Relaxed structures: P63/mmc Ti(0001) on C2/c Lu2SiO5(11-1)

20 cells of Ti(0001) on 2 of Lu2SiO5(11-1), with [5-4-10] along [1-10]; the film is strained by +1.5% and −3.8% in the plane and +0.4% along its normal. The learned potential PET-MAD placed the film on the substrate, for up to three pairs of terminations. DFT then relaxed up to 6 Å on each side of the interface, with the rest of the substrate held and the rest of the film rigid, and the same atoms of each slab alone.

The interface (Lu64O160Si32Ti100), relaxed in r2SCAN+rVV10:
356
Lattice="7.7949 0 0 -0.3362 18.6255 0 0 0 46.08" pbc="T T F"
O 3.351 8.347 6.875
O 3.183 17.66 6.875
O 0.935 3.575 7.03
O 0.766 12.887 7.03
Lu 3.955 6.334 7.243
Lu 3.787 15.647 7.243
O 0.487 0.863 7.578
O 5.238 4.662 7.648
O 0.319 10.176 7.578
O 5.07 13.974 7.648
O 2.917 1.814 7.733
Lu 1.32 8.329 7.721
O 2.749 11.126 7.733
Lu 1.152 17.641 7.721
Si 1.365 2.218 7.788
Si 1.197 11.531 7.788
O 2.158 6.203 8.172
O 1.99 15.516 8.172
Lu 4.29 0.449 8.411
Lu 4.122 9.761 8.411
Lu 0.434 4.937 8.538
O 7.358 7.1 8.47
Lu 0.266 14.249 8.538
O 7.19 16.413 8.47
O 4.708 7.141 9.021
O 4.54 16.454 9.021
O 5.321 2.286 9.057
Si 5.157 3.9 9.062
O 5.153 11.598 9.057
Si 4.989 13.213 9.062
O 1.047 2.714 9.388
O 0.879 12.027 9.388
Si 6.204 7.616 9.505
O 2.409 8.711 9.496
Si 6.036 16.929 9.505
O 2.24 18.023 9.496
O 6.014 9.218 9.59
O 5.846 18.531 9.59
O 6.543 4.283 9.912
O 6.375 13.596 9.912
O 3.869 4.375 9.96
O 3.701 13.687 9.96
Lu 7.049 1.829 10.366
Lu 3.077 6.433 10.41
Lu 6.881 11.141 10.366
Lu 2.909 15.745 10.41
O 1.301 5.29 10.6
O 1.133 14.603 10.6
O 6.37 7.039 11.014
Si 2.051 9.252 11.004
O 6.202 16.352 11.014
Si 1.883 18.565 11.004
Lu 2.283 3.304 11.097
Lu 2.115 12.617 11.097
O 0.656 0.202 11.216
O 3.123 1.267 11.206
O 0.488 9.514 11.216
O 2.954 10.58 11.206
Lu 7.297 5.178 11.755
Lu 7.129 14.491 11.755
O 2.678 8.057 11.9
O 2.51 17.37 11.9
O 0.356 3.135 12.052
O 0.188 12.448 12.052
O 6.133 1.327 12.291
O 5.965 10.64 12.291
O 3.627 5.735 12.471
O 3.459 15.048 12.471
Lu 6.776 8.572 12.566
Lu 6.607 17.884 12.566
Lu 4.197 1.124 13.149
O 3.398 3.175 13.085
O 5.827 4.277 13.124
Lu 4.029 10.437 13.149
O 3.23 12.488 13.085
O 5.659 13.589 13.124
O 0.074 6.772 13.211
O -0.094 16.085 13.211
Si 4.251 4.528 13.363
Si 4.083 13.841 13.363
O 4.987 8.494 13.714
O 4.818 17.807 13.714
Lu 7.171 2.655 13.887
Lu 7.003 11.968 13.887
Lu 3.224 7.341 13.955
Lu 3.056 16.654 13.955
O 2.568 0.094 14.22
O 2.4 9.407 14.22
O 7.661 0.177 14.428
O 7.493 9.49 14.428
O 0.272 4.577 14.669
Si 0.128 6.194 14.727
O 0.103 13.89 14.669
Si -0.04 15.507 14.727
O 5.318 1.778 14.921
O 3.912 5.032 14.888
O 5.15 11.091 14.921
O 3.744 14.345 14.888
Si 1.307 0.616 15.082
O 1.164 2.233 15.14
Si 1.139 9.928 15.082
O 0.996 11.546 15.14
O 1.569 6.633 15.381
O 1.401 15.946 15.381
O 6.662 6.716 15.589
O 6.494 16.029 15.589
Lu 2.059 4.154 15.923
Lu 5.838 8.781 15.854
Lu 1.891 13.467 15.923
Lu 5.669 18.094 15.854
O 4.075 7.629 16.095
O 3.907 16.942 16.095
Si 4.979 2.282 16.447
Si 4.811 11.594 16.447
O 1.362 0.038 16.599
O 1.194 9.351 16.599
O 3.403 2.534 16.685
O 5.832 3.635 16.724
Lu 5.033 5.686 16.661
O 3.235 11.846 16.685
O 5.664 12.948 16.724
Lu 4.865 14.999 16.661
Lu 2.286 7.551 17.243
Lu 2.118 16.864 17.243
O 5.603 1.075 17.338
O 5.435 10.387 17.338
O 3.097 5.482 17.518
O 2.929 14.795 17.518
O 1.102 3.691 17.756
O 0.934 13.003 17.756
O 6.391 8.098 17.936
O 6.223 17.411 17.936
Lu 1.913 1.622 18.031
Lu 1.744 10.935 18.031
O 6.162 5.538 18.55
O 5.994 14.851 18.55
Lu 6.961 3.487 18.613
O 0.796 6.64 18.589
Lu 6.793 12.8 18.613
O 0.627 15.952 18.589
O 2.837 9.135 18.675
O 2.669 18.448 18.675
Si 7.014 6.891 18.827
Si 6.846 16.204 18.827
O 0.123 1.544 19.179
O -0.045 10.857 19.179
Lu 6.156 0.392 19.42
Lu 2.14 5.019 19.352
Lu 5.988 9.704 19.42
Lu 1.972 14.331 19.352
O 5.332 2.457 19.685
O 5.163 11.77 19.685
O 2.63 2.54 19.893
O 2.462 11.853 19.893
O 3.035 6.94 20.134
O 2.867 16.253 20.134
Si 2.892 8.557 20.192
Si 2.724 17.87 20.192
O 0.287 4.141 20.386
O 6.676 7.395 20.353
O 0.119 13.454 20.386
O 6.508 16.708 20.353
Si 4.071 2.979 20.547
Si 3.903 12.291 20.547
O 3.927 4.596 20.605
O 3.759 13.909 20.605
O 4.333 8.996 20.846
O 4.165 18.309 20.846
O 1.631 9.079 21.054
O 1.463 18.392 21.054
Lu 0.974 1.832 21.319
Lu 0.806 11.145 21.319
Lu 4.822 6.518 21.387
Lu 4.654 15.83 21.387
O 7.007 0.679 21.56
O 6.839 9.992 21.56
Si -0.052 4.645 21.912
Si -0.22 13.957 21.912
O 4.125 2.401 22.063
O 6.167 4.897 22.15
Lu 0.002 8.049 22.125
O 3.957 11.714 22.063
O 5.999 14.209 22.15
Lu -0.166 17.362 22.125
O 0.801 5.998 22.189
O 0.633 15.311 22.189
Lu 5.218 0.601 22.708
Lu 5.05 9.914 22.708
O 0.571 3.438 22.803
O 0.403 12.751 22.803
O 5.861 7.865 23.003
O 5.696 17.165 22.982
O 3.88 6.052 23.248
O 3.672 15.39 23.226
O 1.502 1.112 23.478
Lu 4.702 3.984 23.537
O 1.359 10.409 23.458
Lu 4.537 13.305 23.498
O 1.147 7.854 23.964
O 0.978 17.168 23.958
O 5.795 2.139 24.133
Lu 1.912 5.843 24.077
O 3.56 8.992 24.063
O 5.759 11.469 24.067
Lu 1.749 15.17 24.124
O 3.381 18.305 24.067
Si 1.977 9.184 24.341
Si 1.799 18.506 24.343
O 2.873 3.932 24.616
O 2.747 13.29 24.606
Lu 1.053 2.765 24.838
Lu 4.894 7.35 24.822
Lu 1.031 12.044 24.841
Lu 4.769 16.653 24.799
O 0.263 4.836 25.15
O 5.249 14.386 25.25
O 5.384 4.959 25.427
O 0.172 14.061 25.389
Si 5.791 1.546 25.648
Si 5.807 10.952 25.603
O 5.484 18.549 25.71
O 5.584 9.346 25.785
O 1.781 0.177 25.916
O 1.699 9.516 25.918
O 3.005 6.524 25.954
O 6.732 7.031 25.968
O 2.883 15.902 26.017
Si 6.85 5.415 26.073
Si 6.632 14.677 26.1
O 6.665 16.295 26.084
O 7.296 1.845 26.213
O 7.29 11.202 26.226
O 4.565 2.234 26.436
O 4.611 11.703 26.357
Lu 3.596 4.208 26.728
O 1.885 2.927 26.834
O 2.009 12.117 26.804
Lu 3.604 13.512 26.758
Lu 7.489 8.838 26.936
Lu 7.311 18.15 26.956
Lu 3.283 10.281 27.283
Lu 2.991 1.138 27.47
Si 2.583 6.976 27.481
O 6.363 13.946 27.524
O 7.012 4.821 27.57
Si 2.89 16.332 27.596
O 1.058 7.41 27.742
Lu 0.216 12.553 27.924
Lu 0.045 2.857 28.032
O 3.47 17.789 28.018
O 3.546 8.134 28.083
O 2.822 5.568 28.323
O 3.922 15.22 28.266
O 1.461 16.248 28.394
O 1.156 0.631 28.587
O 2.058 10.405 28.945
Ti 6.619 5.438 29.507
Ti 5.497 14.071 29.523
Ti 4.953 16.893 29.743
Ti 0.757 7.405 29.798
Ti -0.128 15.851 29.818
Ti 4.075 6.495 29.902
Ti 2.55 14.79 29.892
Ti 2.036 17.802 29.869
Ti 7.483 0.148 30.023
Ti 1.628 4.762 30.017
Ti 4.793 1.035 30.131
Ti 6.096 8.448 30.067
Ti 3.292 9.212 30.118
Ti 0.498 10.242 30.104
Ti 5.566 11.267 30.06
Ti 2.833 11.997 30.062
Ti 1.96 1.958 30.229
Ti 4.413 3.686 30.161
Ti 0.119 13.093 30.582
Ti 7.006 2.921 30.657
Ti 3.326 16.449 32.021
Ti 2.392 6.275 32.123
Ti 6.057 15.438 32.069
Ti 5.131 5.247 32.217
Ti 7.261 7.105 32.214
Ti 3.671 13.635 32.159
Ti 0.495 17.349 32.201
Ti 5.555 18.235 32.224
Ti 3.115 0.544 32.292
Ti 2.633 3.476 32.349
Ti 4.541 8.023 32.319
Ti 1.675 8.928 32.283
Ti 6.777 9.963 32.304
Ti 4.038 10.797 32.33
Ti 1.063 14.699 32.32
Ti 0.38 1.444 32.442
Ti 0.102 4.522 32.404
Ti 1.37 11.689 32.418
Ti 6.192 12.639 32.418
Ti 5.267 2.381 32.474
Ti 7.408 0.011 34.643
Ti 4.663 0.943 34.643
Ti 1.918 1.874 34.643
Ti 6.968 2.805 34.643
Ti 4.223 3.736 34.643
Ti 1.478 4.668 34.643
Ti 6.528 5.599 34.643
Ti 3.783 6.53 34.643
Ti 1.038 7.462 34.643
Ti 6.088 8.393 34.643
Ti 3.343 9.324 34.643
Ti 0.598 10.255 34.643
Ti 5.648 11.187 34.643
Ti 2.903 12.118 34.643
Ti 0.158 13.049 34.643
Ti 5.207 13.981 34.643
Ti 2.462 14.912 34.643
Ti -0.283 15.843 34.643
Ti 4.767 16.774 34.643
Ti 2.022 17.706 34.643
Ti 3.11 0.611 37.005
Ti 0.364 1.542 37.005
Ti 5.414 2.474 37.005
Ti 2.669 3.405 37.005
Ti -0.076 4.336 37.005
Ti 4.974 5.268 37.005
Ti 2.229 6.199 37.005
Ti 7.279 7.13 37.005
Ti 4.534 8.061 37.005
Ti 1.789 8.993 37.005
Ti 6.839 9.924 37.005
Ti 4.094 10.855 37.005
Ti 1.349 11.786 37.005
Ti 6.399 12.718 37.005
Ti 3.654 13.649 37.005
Ti 0.909 14.58 37.005
Ti 5.958 15.511 37.005
Ti 3.213 16.443 37.005
Ti 0.469 17.374 37.005
Ti 5.518 18.305 37.005
Ti 7.444 0.002 39.193
Ti 4.699 0.934 39.193
Ti 1.954 1.865 39.193
Ti 7.004 2.796 39.193
Ti 4.259 3.728 39.193
Ti 1.514 4.659 39.193
Ti 6.564 5.59 39.193
Ti 3.819 6.521 39.193
Ti 1.074 7.453 39.193
Ti 6.124 8.384 39.193
Ti 3.379 9.315 39.193
Ti 0.634 10.246 39.193
Ti 5.684 11.178 39.193
Ti 2.938 12.109 39.193
Ti 0.193 13.04 39.193
Ti 5.243 13.972 39.193
Ti 2.498 14.903 39.193
Ti -0.247 15.834 39.193
Ti 4.803 16.765 39.193
Ti 2.058 17.697 39.193

The strained slab of P63/mmc Ti(0001) alone (Ti100), relaxed in r2SCAN+rVV10:
100
Lattice="7.7949 0 0 -0.3362 18.6255 0 0 0 22.4" pbc="T T F"
Ti 4.662 0.811 6.643
Ti 1.917 1.739 6.646
Ti 4.219 3.604 6.649
Ti 1.474 4.534 6.647
Ti 6.526 5.467 6.644
Ti 3.779 6.398 6.647
Ti 1.036 7.328 6.648
Ti 6.083 8.261 6.65
Ti 3.341 9.192 6.645
Ti 0.594 10.123 6.647
Ti 5.646 11.055 6.646
Ti 2.9 11.986 6.648
Ti 0.157 12.917 6.646
Ti 5.206 13.849 6.647
Ti 2.461 14.778 6.644
Ti 7.507 15.71 6.648
Ti 2.019 17.572 6.65
Ti 7.07 18.505 6.643
Ti 6.963 2.672 6.651
Ti 4.764 16.642 6.65
Ti 3.096 0.484 8.82
Ti 0.349 1.414 8.82
Ti 5.394 2.345 8.823
Ti 2.649 3.277 8.822
Ti 7.701 4.211 8.822
Ti 4.958 5.141 8.819
Ti 2.212 6.07 8.822
Ti 7.261 7.002 8.821
Ti 4.514 7.934 8.822
Ti 1.772 8.866 8.82
Ti 6.822 9.797 8.822
Ti 4.078 10.728 8.82
Ti 1.332 11.659 8.822
Ti 6.383 12.591 8.82
Ti 3.637 13.522 8.821
Ti 0.893 14.454 8.82
Ti 5.942 15.384 8.823
Ti 3.195 16.314 8.822
Ti 0.449 17.248 8.821
Ti 5.503 18.181 8.82
Ti 4.626 0.824 11.202
Ti 1.881 1.756 11.202
Ti 6.931 2.687 11.202
Ti 4.186 3.618 11.202
Ti 1.441 4.55 11.202
Ti 6.491 5.481 11.202
Ti 3.746 6.412 11.202
Ti 1.001 7.343 11.202
Ti 6.051 8.275 11.202
Ti 3.306 9.206 11.202
Ti 0.561 10.137 11.202
Ti 5.611 11.068 11.202
Ti 2.865 12 11.202
Ti 0.12 12.931 11.202
Ti 5.17 13.862 11.202
Ti 2.425 14.793 11.202
Ti 7.475 15.725 11.202
Ti 4.73 16.656 11.202
Ti 1.985 17.587 11.202
Ti 7.035 18.519 11.202
Ti 3.072 0.493 13.564
Ti 0.327 1.424 13.564
Ti 5.377 2.355 13.564
Ti 2.632 3.287 13.564
Ti 7.682 4.218 13.564
Ti 4.937 5.149 13.564
Ti 2.192 6.08 13.564
Ti 7.242 7.012 13.564
Ti 4.497 7.943 13.564
Ti 1.752 8.874 13.564
Ti 6.802 9.806 13.564
Ti 4.057 10.737 13.564
Ti 1.312 11.668 13.564
Ti 6.362 12.599 13.564
Ti 3.617 13.531 13.564
Ti 0.872 14.462 13.564
Ti 5.921 15.393 13.564
Ti 3.176 16.325 13.564
Ti 0.431 17.256 13.564
Ti 5.481 18.187 13.564
Ti 4.662 0.815 15.752
Ti 1.917 1.747 15.752
Ti 6.967 2.678 15.752
Ti 4.222 3.609 15.752
Ti 1.477 4.54 15.752
Ti 6.527 5.472 15.752
Ti 3.782 6.403 15.752
Ti 1.037 7.334 15.752
Ti 6.087 8.266 15.752
Ti 3.341 9.197 15.752
Ti 0.596 10.128 15.752
Ti 5.646 11.059 15.752
Ti 2.901 11.991 15.752
Ti 0.156 12.922 15.752
Ti 5.206 13.853 15.752
Ti 2.461 14.784 15.752
Ti -0.284 15.716 15.752
Ti 4.766 16.647 15.752
Ti 2.021 17.578 15.752
Ti 7.071 18.51 15.752
